Relaxed point defects in CaInN (Pmma)

Each is one defect in a periodic cell, named by the atoms that it adds and removes. Nearby atoms may have rearranged, and its site needn't be the most stable one. Unless it was free, the lattice is the bulk crystal's, which may come from another functional.

One N vacancy (Ca16In16N15), relaxed in r2SCAN:
47
Lattice="6.0377 -6.7763 5.7141 6.0377 -6.7763 -5.7141 24.1507 -13.5527 0" pbc="T T T"
N 9.066 -8.477 -5.706
In 22.667 -15.22 -4.105
In 16.556 -11.859 -4.106
In 10.592 -8.497 -4.105
In 28.332 -18.635 -3.905
In 13.932 -11.859 -1.809
In 31.672 -21.997 -1.609
In 25.708 -18.635 -1.608
In 19.596 -15.273 -1.609
Ca 22.482 -13.678 -1.109
Ca 10.406 -10.039 -1.109
Ca 28.678 -20.322 -0.993
Ca 22.628 -16.959 -1.013
Ca 16.656 -13.615 -1.018
Ca 16.656 -10.103 -1.018
Ca 10.553 -6.758 -1.013
Ca 4.528 -3.396 -0.993
N 33.373 -25.411 -0.068
N 27.179 -22.016 0.008
N 30.188 -22.022 0
N 24.151 -18.635 0
N 27.16 -18.635 0.036
N 21.122 -15.254 -0.008
N 18.113 -15.248 0
N 24.151 -15 0
N 18.113 -11.859 0
N 12.075 -8.718 0
N 9.047 -8.464 -0.008
N 6.038 -5.082 0
N 14.928 -11.859 0.068
Ca 31.645 -23.655 1.018
Ca 25.673 -20.31 1.013
Ca 25.673 -16.959 1.013
Ca 19.623 -16.948 0.993
Ca 19.57 -13.615 1.018
Ca 7.548 -6.769 0.993
Ca 13.744 -13.678 1.109
Ca 13.744 -10.039 1.109
In 22.646 -15.177 1.596
In 16.611 -11.859 1.602
In 10.571 -8.54 1.596
In 4.549 -5.082 1.609
In 25.653 -18.635 4.112
In 19.618 -15.316 4.118
In 13.564 -11.859 4.105
In 7.542 -8.401 4.118
N 15.104 -11.859 5.678
